Relaxed structures from a DFT study of Bi on Cu's site at the 1/2⟨110⟩ edge dislocation in Cu (Fm-3m)

They can include metastable forms and reference structures, such as a clean host or a free molecule. Learned potentials proposed many of the starting structures, and made any amorphous part.

The defect in the dipole's cell (BiCu743), relaxed in PBEsol with the first 502 atoms held:
744
Lattice="39.2928 0 0 0.0652 24.6673 2.1821 0 0 8.7284" pbc="T T T"
Cu 12.999 1.242 0.629
Cu 15.63 1.194 0.639
Cu 18.799 7.198 0.646
Cu 26.096 0.787 0.714
Cu 28.706 0.751 0.716
Cu 31.32 0.75 0.717
Cu 33.928 0.782 0.716
Cu 23.487 0.863 0.704
Cu 36.534 0.855 0.705
Cu 20.872 0.974 0.684
Cu 39.145 0.963 0.687
Cu 18.251 1.096 0.66
Cu 4.413 7.314 0.707
Cu 16.393 7.328 0.745
Cu 6.801 7.376 0.841
Cu 14.007 7.36 0.882
Cu 9.194 7.347 0.952
Cu 11.606 7.337 0.968
Cu 11.69 3.262 1.247
Cu 1.09 3.043 1.344
Cu 19.637 3.057 1.338
Cu 3.714 3.163 1.313
Cu 6.355 3.248 1.277
Cu 14.358 3.248 1.267
Cu 17.007 3.177 1.303
Cu 9.016 3.266 1.251
Cu 25.071 9.005 1.345
Cu 27.552 8.967 1.328
Cu 30.038 8.955 1.322
Cu 32.524 8.962 1.328
Cu 35.009 8.998 1.342
Cu 27.433 2.8 1.384
Cu 30.016 2.782 1.385
Cu 32.599 2.797 1.386
Cu 35.184 2.846 1.381
Cu 22.25 2.94 1.364
Cu 24.846 2.852 1.379
Cu 37.776 2.931 1.367
Cu 22.6 9.085 1.366
Cu 37.483 9.075 1.36
Cu 0.648 9.191 1.385
Cu 20.147 9.207 1.397
Cu 17.708 9.346 1.448
Cu 25.18 15.216 1.362
Cu 34.923 15.206 1.37
Cu 22.742 15.31 1.433
Cu 15.269 9.433 1.52
Cu 20.303 15.45 1.482
Cu 17.848 15.568 1.511
Cu 12.832 9.444 1.587
Cu 10.356 5.27 1.825
Cu 13.034 5.269 1.841
Cu 4.961 5.233 1.935
Cu 15.742 5.24 1.909
Cu 7.671 5.276 1.856
Cu 28.846 17.306 1.912
Cu 31.258 17.299 1.918
Cu 21.044 5.02 2.031
Cu 38.989 5.01 2.039
Cu 2.3 5.124 2.001
Cu 18.425 5.138 1.986
Cu 26.448 17.282 2.005
Cu 33.654 17.268 2.021
Cu 28.745 4.833 2.072
Cu 31.298 4.831 2.073
Cu 23.625 4.925 2.056
Cu 26.189 4.862 2.068
Cu 33.853 4.858 2.071
Cu 36.414 4.918 2.061
Cu 28.811 11.034 2.053
Cu 31.277 11.031 2.054
Cu 33.744 11.046 2.075
Cu 23.883 11.112 2.106
Cu 26.346 11.054 2.075
Cu 36.209 11.102 2.103
Cu 21.429 11.22 2.137
Cu 24.061 17.325 2.143
Cu 18.982 11.357 2.171
Cu 16.533 11.468 2.212
Cu 21.652 17.459 2.234
Cu 27.432 23.404 2.246
Cu 30.076 23.39 2.249
Cu 32.718 23.4 2.246
Cu 24.803 23.457 2.235
Cu 35.344 23.451 2.234
Cu 22.181 23.559 2.213
Cu 19.561 23.681 2.189
Cu 16.947 23.789 2.17
Cu 19.193 17.585 2.266
Cu 14.316 1.224 2.814
Cu 16.941 1.15 2.831
Cu 24.998 6.94 2.784
Cu 27.512 6.899 2.781
Cu 30.03 6.886 2.78
Cu 32.547 6.896 2.782
Cu 35.064 6.934 2.784
Cu 22.495 7.017 2.787
Cu 37.572 7.008 2.784
Cu 0.765 7.115 2.794
Cu 20.02 7.13 2.805
Cu 3.209 7.248 2.841
Cu 25.143 13.148 2.826
Cu 27.597 13.119 2.782
Cu 30.048 13.114 2.764
Cu 32.5 13.112 2.784
Cu 34.956 13.138 2.828
Cu 30.013 0.746 2.898
Cu 24.791 0.82 2.893
Cu 27.4 0.765 2.898
Cu 32.625 0.761 2.899
Cu 35.231 0.814 2.894
Cu 22.18 0.915 2.877
Cu 37.838 0.906 2.879
Cu 19.562 1.036 2.854
Cu 17.591 7.269 2.869
Cu 22.69 13.235 2.871
Cu 20.244 13.369 2.907
Cu 17.794 13.494 2.938
Cu 5.608 7.36 2.953
Cu 15.2 7.36 2.996
Cu 20.692 19.578 3.042
Cu 18.099 19.684 3.009
Cu 12.81 7.347 3.118
Cu 7.995 7.365 3.088
Cu 23.334 19.458 3.099
Cu 10.399 7.336 3.155
Cu 26.039 19.384 3.182
Cu 28.735 19.375 3.229
Cu 31.409 19.37 3.226
Cu 34.108 19.375 3.173
Cu 7.683 3.263 3.444
Cu 10.353 3.264 3.428
Cu 13.026 3.259 3.437
Cu 20.946 2.996 3.534
Cu 39.077 2.984 3.539
Cu 2.4 3.104 3.512
Cu 18.324 3.12 3.504
Cu 5.032 3.214 3.477
Cu 15.685 3.222 3.467
Cu 23.833 9.04 3.537
Cu 26.311 8.982 3.518
Cu 28.795 8.958 3.506
Cu 31.281 8.956 3.506
Cu 33.767 8.975 3.517
Cu 36.248 9.031 3.533
Cu 26.4 15.2 3.506
Cu 28.835 15.202 3.456
Cu 31.267 15.197 3.458
Cu 33.703 15.189 3.514
Cu 26.14 2.821 3.565
Cu 28.725 2.787 3.567
Cu 31.308 2.786 3.568
Cu 33.891 2.817 3.567
Cu 23.549 2.892 3.555
Cu 36.479 2.884 3.558
Cu 21.371 9.142 3.562
Cu 38.715 9.129 3.553
Cu 18.926 9.278 3.602
Cu 36.143 15.245 3.589
Cu 23.96 15.253 3.582
Cu 21.523 15.38 3.643
Cu 14.05 9.445 3.74
Cu 16.489 9.4 3.664
Cu 19.077 15.513 3.68
Cu 16.613 15.611 3.704
Cu 22.108 21.536 3.732
Cu 19.487 21.659 3.703
Cu 16.885 21.76 3.683
Cu 24.745 21.429 3.769
Cu 27.402 21.386 3.801
Cu 30.075 21.38 3.811
Cu 32.746 21.379 3.798
Cu 35.399 21.422 3.766
Cu 9.018 5.274 4.016
Cu 11.693 5.269 4.009
Cu 17.093 5.196 4.133
Cu 6.315 5.265 4.074
Cu 14.385 5.262 4.051
Cu 27.644 17.294 4.13
Cu 30.053 17.308 4.084
Cu 32.459 17.282 4.141
Cu 24.909 4.889 4.246
Cu 35.132 4.884 4.25
Cu 22.338 4.968 4.228
Cu 37.699 4.961 4.234
Cu 0.993 5.065 4.204
Cu 19.741 5.077 4.194
Cu 3.622 5.183 4.154
Cu 27.579 11.041 4.244
Cu 30.044 11.031 4.232
Cu 32.511 11.035 4.245
Cu 27.468 4.844 4.253
Cu 30.021 4.828 4.255
Cu 32.575 4.841 4.255
Cu 25.114 11.077 4.273
Cu 34.978 11.068 4.271
Cu 37.438 11.149 4.3
Cu 22.654 11.16 4.304
Cu 20.205 11.288 4.336
Cu 25.255 17.287 4.257
Cu 34.846 17.277 4.274
Cu 15.642 23.831 4.346
Cu 17.758 11.419 4.373
Cu 15.305 11.501 4.418
Cu 22.862 17.388 4.38
Cu 20.428 17.526 4.438
Cu 26.115 23.425 4.424
Cu 28.753 23.394 4.43
Cu 31.399 23.391 4.43
Cu 34.033 23.419 4.424
Cu 23.492 23.503 4.407
Cu 36.653 23.495 4.406
Cu 20.87 23.62 4.383
Cu 18.253 23.739 4.361
Cu 17.949 17.636 4.453
Cu 20.872 0.974 5.048
Cu 18.251 1.096 5.024
Cu 12.999 1.242 4.993
Cu 15.63 1.194 5.003
Cu 26.254 6.915 4.964
Cu 28.771 6.889 4.962
Cu 31.288 6.888 4.963
Cu 33.806 6.911 4.966
Cu 23.744 6.974 4.967
Cu 36.32 6.966 4.966
Cu 21.253 7.069 4.975
Cu 38.819 7.058 4.969
Cu 1.993 7.179 4.992
Cu 18.799 7.198 5.011
Cu 26.37 13.128 4.984
Cu 28.823 13.116 4.951
Cu 31.274 13.112 4.952
Cu 33.728 13.119 4.987
Cu 23.916 13.183 5.031
Cu 36.183 13.174 5.033
Cu 26.096 0.787 5.079
Cu 28.706 0.751 5.08
Cu 31.32 0.75 5.081
Cu 33.928 0.782 5.08
Cu 23.487 0.863 5.068
Cu 36.534 0.855 5.07
Cu 39.145 0.963 5.051
Cu 4.413 7.314 5.071
Cu 16.393 7.328 5.109
Cu 21.467 13.3 5.072
Cu 19.02 13.436 5.105
Cu 16.565 13.54 5.136
Cu 6.801 7.376 5.206
Cu 14.007 7.36 5.246
Cu 22.005 19.517 5.248
Cu 19.391 19.634 5.205
Cu 16.812 19.727 5.182
Cu 9.194 7.347 5.316
Cu 11.606 7.337 5.332
Cu 24.681 19.411 5.322
Cu 35.464 19.403 5.313
Cu 27.392 19.376 5.395
Cu 30.071 19.374 5.415
Cu 32.754 19.367 5.389
Cu 6.355 3.248 5.641
Cu 14.358 3.248 5.632
Cu 9.016 3.266 5.615
Cu 11.69 3.262 5.612
Cu 30.051 15.202 5.632
Cu 27.433 2.8 5.749
Cu 35.184 2.846 5.746
Cu 22.25 2.94 5.728
Cu 24.846 2.852 5.743
Cu 37.776 2.931 5.731
Cu 1.09 3.043 5.708
Cu 19.637 3.057 5.702
Cu 3.714 3.163 5.677
Cu 17.007 3.177 5.668
Cu 25.071 9.005 5.709
Cu 27.552 8.967 5.693
Cu 30.038 8.955 5.686
Cu 32.524 8.962 5.692
Cu 35.009 8.998 5.707
Cu 22.6 9.085 5.73
Cu 37.483 9.075 5.724
Cu 25.18 15.216 5.727
Cu 27.619 15.199 5.657
Cu 32.484 15.189 5.662
Cu 34.923 15.206 5.734
Cu 30.016 2.782 5.75
Cu 32.599 2.797 5.75
Cu 0.648 9.191 5.75
Cu 20.147 9.207 5.761
Cu 17.708 9.346 5.812
Cu 22.742 15.31 5.798
Cu 20.303 15.45 5.846
Cu 15.269 9.433 5.884
Cu 17.848 15.568 5.875
Cu 23.424 21.477 5.933
Cu 20.795 21.598 5.898
Cu 18.184 21.713 5.874
Cu 12.832 9.444 5.951
Cu 26.071 21.399 5.969
Cu 28.737 21.382 5.991
Cu 31.411 21.378 5.99
Cu 34.075 21.391 5.966
Cu 7.671 5.276 6.22
Cu 10.356 5.27 6.189
Cu 13.034 5.268 6.205
Cu 18.425 5.138 6.35
Cu 4.961 5.233 6.299
Cu 15.742 5.24 6.273
Cu 28.846 17.306 6.276
Cu 31.258 17.299 6.282
Cu 28.745 4.833 6.436
Cu 31.298 4.831 6.437
Cu 23.625 4.925 6.421
Cu 26.189 4.862 6.432
Cu 33.853 4.858 6.435
Cu 36.414 4.918 6.425
Cu 21.044 5.02 6.395
Cu 38.989 5.01 6.403
Cu 2.3 5.124 6.365
Cu 28.811 11.034 6.417
Cu 31.277 11.031 6.418
Cu 33.744 11.046 6.439
Cu 26.346 11.054 6.439
Cu 26.448 17.282 6.369
Cu 33.654 17.268 6.385
Cu 23.883 11.112 6.471
Cu 36.209 11.102 6.468
Cu 21.429 11.22 6.501
Cu 18.982 11.357 6.535
Cu 24.061 17.325 6.507
Cu 16.947 23.789 6.534
Cu 16.533 11.468 6.577
Cu 21.652 17.459 6.599
Cu 19.193 17.585 6.631
Cu 27.432 23.404 6.61
Cu 30.076 23.39 6.613
Cu 32.718 23.4 6.61
Cu 24.803 23.457 6.599
Cu 35.344 23.451 6.598
Cu 22.181 23.559 6.577
Cu 19.561 23.681 6.553
Cu 24.998 6.94 7.148
Cu 27.512 6.899 7.145
Cu 30.03 6.886 7.144
Cu 32.547 6.896 7.146
Cu 35.064 6.934 7.148
Cu 37.572 7.008 7.148
Cu 27.597 13.119 7.146
Cu 30.049 13.114 7.128
Cu 32.5 13.112 7.148
Cu 22.18 0.915 7.241
Cu 37.838 0.906 7.243
Cu 19.562 1.036 7.218
Cu 14.316 1.224 7.178
Cu 16.941 1.15 7.195
Cu 22.495 7.017 7.151
Cu 0.765 7.115 7.157
Cu 20.02 7.13 7.168
Cu 3.209 7.248 7.204
Cu 17.591 7.269 7.233
Cu 25.143 13.148 7.19
Cu 34.956 13.138 7.192
Cu 22.69 13.235 7.235
Cu 30.013 0.746 7.262
Cu 24.791 0.82 7.256
Cu 27.4 0.765 7.262
Cu 32.625 0.761 7.263
Cu 35.231 0.814 7.258
Cu 5.608 7.36 7.316
Cu 20.244 13.369 7.271
Cu 17.794 13.494 7.303
Cu 15.2 7.36 7.36
Cu 20.692 19.578 7.406
Cu 18.099 19.684 7.374
Cu 10.399 7.336 7.519
Cu 12.809 7.347 7.482
Cu 7.995 7.365 7.452
Cu 26.039 19.384 7.546
Cu 34.108 19.375 7.537
Cu 23.334 19.458 7.463
Cu 28.735 19.375 7.593
Cu 31.409 19.37 7.59
Cu 5.032 3.214 7.841
Cu 15.685 3.222 7.83
Cu 7.683 3.263 7.808
Cu 10.353 3.264 7.792
Cu 13.026 3.259 7.801
Cu 28.835 15.202 7.82
Cu 31.267 15.197 7.823
Cu 26.14 2.821 7.929
Cu 28.725 2.787 7.931
Cu 31.308 2.786 7.932
Cu 33.891 2.817 7.931
Cu 23.549 2.892 7.919
Cu 36.479 2.884 7.921
Cu 20.946 2.996 7.898
Cu 39.077 2.984 7.902
Cu 2.4 3.104 7.875
Cu 18.324 3.12 7.868
Cu 23.833 9.04 7.901
Cu 26.311 8.982 7.882
Cu 28.795 8.958 7.869
Cu 31.281 8.956 7.869
Cu 33.767 8.975 7.881
Cu 36.248 9.031 7.896
Cu 21.371 9.142 7.926
Cu 38.715 9.129 7.917
Cu 26.4 15.2 7.871
Cu 33.703 15.189 7.878
Cu 23.96 15.253 7.947
Cu 18.926 9.278 7.965
Cu 16.489 9.4 8.028
Cu 36.143 15.245 7.954
Cu 21.523 15.379 8.007
Cu 19.077 15.513 8.045
Cu 16.885 21.76 8.048
Cu 14.05 9.445 8.104
Cu 16.613 15.611 8.069
Cu 24.745 21.429 8.134
Cu 35.399 21.422 8.13
Cu 22.108 21.536 8.097
Cu 19.487 21.659 8.067
Cu 27.402 21.386 8.165
Cu 30.075 21.38 8.176
Cu 32.746 21.379 8.162
Cu 6.315 5.265 8.438
Cu 9.018 5.274 8.38
Cu 11.693 5.269 8.373
Cu 14.385 5.262 8.414
Cu 30.053 17.308 8.448
Cu 3.622 5.183 8.518
Cu 17.093 5.196 8.497
Cu 27.644 17.294 8.494
Cu 32.459 17.282 8.506
Cu 27.468 4.844 8.616
Cu 30.021 4.828 8.618
Cu 32.575 4.841 8.619
Cu 24.909 4.889 8.609
Cu 35.132 4.884 8.613
Cu 22.338 4.968 8.592
Cu 37.699 4.961 8.597
Cu 0.993 5.065 8.568
Cu 19.741 5.077 8.558
Cu 27.579 11.041 8.608
Cu 30.044 11.031 8.596
Cu 32.511 11.035 8.608
Cu 25.114 11.077 8.637
Cu 34.978 11.068 8.635
Cu 25.255 17.287 8.622
Cu 34.846 17.277 8.638
Cu 37.438 11.149 8.663
Cu 22.654 11.16 8.668
Cu 20.205 11.288 8.699
Cu 17.758 11.419 8.737
Cu 22.862 17.388 8.744
Cu 20.87 23.62 8.748
Cu 18.253 23.739 8.725
Cu 15.642 23.831 8.711
Cu 15.305 11.501 8.782
Cu 20.428 17.526 8.803
Cu 17.949 17.636 8.818
Cu 26.115 23.425 8.789
Cu 28.753 23.394 8.795
Cu 31.399 23.391 8.795
Cu 34.033 23.419 8.789
Cu 23.492 23.503 8.771
Cu 36.653 23.495 8.771
Cu 26.254 6.915 9.328
Cu 28.771 6.889 9.326
Cu 31.288 6.888 9.327
Cu 33.806 6.911 9.329
Cu 23.744 6.974 9.331
Cu 36.32 6.966 9.33
Cu 21.253 7.069 9.338
Cu 38.819 7.058 9.332
Cu 26.37 13.128 9.349
Cu 28.823 13.116 9.315
Cu 31.274 13.112 9.317
Cu 1.993 7.179 9.356
Cu 33.728 13.119 9.352
Cu 23.916 13.183 9.396
Cu 36.183 13.174 9.398
Cu 21.467 13.3 9.436
Cu 19.02 13.436 9.47
Cu 16.565 13.54 9.501
Cu 16.812 19.727 9.546
Cu 22.005 19.517 9.613
Cu 19.391 19.634 9.57
Cu 24.681 19.411 9.687
Cu 35.464 19.403 9.677
Cu 27.392 19.376 9.76
Cu 30.071 19.374 9.78
Cu 32.754 19.367 9.753
Cu 27.619 15.199 10.022
Cu 30.051 15.202 9.997
Cu 32.484 15.189 10.027
Cu 18.184 21.713 10.239
Cu 26.071 21.399 10.334
Cu 34.075 21.391 10.331
Cu 23.424 21.477 10.297
Cu 20.795 21.598 10.263
Cu 28.737 21.382 10.356
Cu 31.411 21.378 10.355
Cu 5.088 1.19 0.636
Cu 7.713 1.246 0.622
Cu 10.354 1.256 0.624
Cu 2.469 1.084 0.662
Cu 3.088 9.326 1.433
Cu 37.355 15.302 1.437
Cu 5.526 9.425 1.506
Cu 0.497 15.438 1.48
Cu 2.949 15.554 1.513
Cu 15.381 15.642 1.529
Cu 12.906 15.677 1.542
Cu 7.967 9.447 1.58
Cu 10.4 9.44 1.61
Cu 5.428 15.625 1.569
Cu 7.933 15.665 1.585
Cu 10.425 15.684 1.554
Cu 38.662 11.206 2.13
Cu 6.505 23.869 2.138
Cu 9.115 23.899 2.148
Cu 1.815 11.338 2.163
Cu 4.264 11.453 2.211
Cu 36.033 17.319 2.159
Cu 38.437 17.451 2.245
Cu 37.957 23.553 2.216
Cu 1.279 23.675 2.194
Cu 3.897 23.784 2.162
Cu 11.735 23.901 2.162
Cu 14.344 23.866 2.163
Cu 6.721 11.502 2.269
Cu 9.177 11.524 2.294
Cu 11.629 11.523 2.29
Cu 14.081 11.516 2.258
Cu 1.591 17.576 2.273
Cu 4.063 17.667 2.28
Cu 6.637 17.728 2.278
Cu 14.208 17.732 2.276
Cu 16.707 17.677 2.273
Cu 9.218 17.755 2.28
Cu 11.71 17.756 2.279
Cu 3.777 1.144 2.83
Cu 6.399 1.229 2.808
Cu 9.033 1.258 2.803
Cu 11.677 1.251 2.807
Cu 1.16 1.023 2.857
Cu 37.404 13.224 2.869
Cu 0.552 13.352 2.902
Cu 3 13.474 2.934
Cu 5.292 19.764 2.949
Cu 7.879 19.811 2.944
Cu 5.465 13.552 2.988
Cu 7.942 13.589 3.016
Cu 10.414 13.601 3.006
Cu 12.878 13.598 2.992
Cu 15.338 13.569 2.967
Cu 0.13 19.57 3.045
Cu 2.713 19.679 3.009
Cu 10.442 19.822 2.987
Cu 12.989 19.807 2.994
Cu 15.537 19.762 2.996
Cu 36.798 19.451 3.094
Cu 1.868 9.255 3.587
Cu 4.305 9.381 3.647
Cu 38.569 15.367 3.643
Cu 6.544 21.858 3.625
Cu 6.747 9.439 3.726
Cu 1.711 15.495 3.676
Cu 4.17 15.581 3.706
Cu 6.679 15.644 3.74
Cu 9.194 15.664 3.737
Cu 11.675 15.678 3.728
Cu 14.147 15.661 3.718
Cu 38.025 21.53 3.734
Cu 1.348 21.651 3.706
Cu 3.955 21.756 3.668
Cu 14.303 21.83 3.679
Cu 9.13 21.863 3.656
Cu 11.72 21.862 3.677
Cu 9.186 9.438 3.782
Cu 11.618 9.435 3.786
Cu 0.592 11.27 4.328
Cu 5.201 23.837 4.333
Cu 7.81 23.895 4.326
Cu 10.419 23.9 4.335
Cu 13.036 23.885 4.343
Cu 3.034 11.392 4.364
Cu 5.49 11.474 4.418
Cu 37.23 17.382 4.393
Cu 0.362 17.514 4.443
Cu 5.307 17.698 4.36
Cu 7.972 17.742 4.357
Cu 39.269 23.611 4.385
Cu 2.595 23.729 4.357
Cu 7.952 11.504 4.463
Cu 10.408 11.513 4.475
Cu 12.855 11.521 4.46
Cu 2.825 17.621 4.453
Cu 12.959 17.745 4.457
Cu 15.457 17.709 4.456
Cu 10.463 17.752 4.456
Cu 2.465 1.089 5.028
Cu 5.086 1.196 5.001
Cu 7.714 1.252 4.988
Cu 10.357 1.261 4.989
Cu 38.625 13.286 5.069
Cu 1.771 13.416 5.1
Cu 4.217 13.488 5.133
Cu 6.583 19.89 5.073
Cu 6.704 13.542 5.175
Cu 9.193 13.564 5.186
Cu 11.649 13.6 5.183
Cu 14.108 13.589 5.164
Cu 38.118 19.509 5.246
Cu 1.427 19.625 5.204
Cu 4.003 19.728 5.164
Cu 9.161 19.823 5.152
Cu 11.713 19.814 5.171
Cu 14.261 19.787 5.175
Cu 3.087 9.323 5.796
Cu 37.352 15.301 5.801
Cu 0.488 15.434 5.845
Cu 5.24 21.828 5.842
Cu 7.846 21.883 5.836
Cu 10.426 21.869 5.849
Cu 5.525 9.418 5.868
Cu 7.968 9.441 5.943
Cu 2.931 15.542 5.873
Cu 5.381 15.52 5.878
Cu 7.981 15.56 5.897
Cu 15.384 15.641 5.894
Cu 10.442 15.671 5.915
Cu 12.914 15.673 5.907
Cu 36.713 21.471 5.932
Cu 39.336 21.59 5.9
Cu 2.651 21.709 5.869
Cu 13.009 21.85 5.858
Cu 15.593 21.801 5.862
Cu 10.402 9.435 5.974
Cu 38.664 11.207 6.496
Cu 1.817 11.339 6.529
Cu 36.03 17.319 6.522
Cu 3.891 23.797 6.528
Cu 6.504 23.882 6.51
Cu 9.12 23.913 6.515
Cu 11.73 23.898 6.522
Cu 14.34 23.864 6.525
Cu 4.263 11.441 6.575
Cu 6.721 11.489 6.626
Cu 14.079 11.518 6.624
Cu 38.429 17.451 6.609
Cu 1.565 17.575 6.637
Cu 3.985 17.671 6.644
Bi 6.641 17.744 6.648
Cu 14.216 17.732 6.64
Cu 16.709 17.677 6.637
Cu 9.299 17.757 6.644
Cu 11.735 17.756 6.643
Cu 37.961 23.551 6.577
Cu 1.284 23.672 6.554
Cu 9.179 11.51 6.659
Cu 11.627 11.525 6.656
Cu 1.154 1.03 7.224
Cu 3.776 1.145 7.197
Cu 6.398 1.229 7.174
Cu 9.033 1.259 7.17
Cu 11.683 1.258 7.175
Cu 37.406 13.225 7.235
Cu 0.558 13.357 7.269
Cu 3.008 13.478 7.304
Cu 5.467 13.526 7.348
Cu 15.336 13.571 7.333
Cu 7.943 13.56 7.377
Cu 10.407 13.605 7.375
Cu 12.872 13.603 7.359
Cu 0.123 19.571 7.407
Cu 2.689 19.691 7.377
Cu 10.464 19.836 7.354
Cu 12.997 19.809 7.356
Cu 15.54 19.762 7.36
Cu 5.21 19.867 7.383
Cu 7.953 19.926 7.375
Cu 36.797 19.45 7.458
Cu 1.87 9.259 7.953
Cu 4.306 9.382 8.014
Cu 38.572 15.371 8.009
Cu 1.721 15.503 8.045
Cu 14.305 21.832 8.042
Cu 6.542 21.862 8.02
Cu 9.169 21.91 8.04
Cu 11.732 21.871 8.042
Cu 6.747 9.439 8.092
Cu 9.185 9.44 8.149
Cu 4.185 15.594 8.082
Cu 9.181 15.676 8.112
Cu 11.665 15.686 8.096
Cu 14.144 15.664 8.084
Cu 38.022 21.531 8.098
Cu 1.334 21.659 8.072
Cu 3.912 21.798 8.052
Cu 11.616 9.441 8.152
Cu 6.682 15.551 8.171
Cu 0.595 11.273 8.693
Cu 3.041 11.404 8.734
Cu 2.576 23.747 8.731
Cu 5.197 23.843 8.698
Cu 7.812 23.901 8.692
Cu 10.436 23.918 8.709
Cu 13.041 23.889 8.708
Cu 5.492 11.48 8.786
Cu 7.95 11.51 8.831
Cu 10.4 11.528 8.844
Cu 12.852 11.525 8.825
Cu 37.23 17.383 8.758
Cu 0.361 17.519 8.813
Cu 2.822 17.632 8.829
Cu 12.96 17.75 8.827
Cu 15.458 17.709 8.821
Cu 10.465 17.765 8.832
Cu 39.263 23.615 8.75
Cu 5.299 17.707 8.928
Cu 7.976 17.75 8.931
Cu 38.628 13.288 9.433
Cu 1.782 13.423 9.466
Cu 4.239 13.526 9.509
Cu 11.639 13.608 9.549
Cu 14.105 13.591 9.528
Cu 3.979 19.738 9.548
Cu 6.587 19.798 9.513
Cu 9.185 19.835 9.535
Cu 11.726 19.823 9.54
Cu 14.265 19.79 9.541
Cu 6.704 13.55 9.569
Cu 9.171 13.604 9.562
Cu 38.115 19.511 9.613
Cu 1.414 19.632 9.575
Cu 2.637 21.715 10.243
Cu 5.243 21.802 10.194
Cu 15.596 21.802 10.227
Cu 7.845 21.856 10.189
Cu 10.44 21.875 10.223
Cu 13.018 21.855 10.226
Cu 36.711 21.472 10.297
Cu 39.327 21.595 10.269
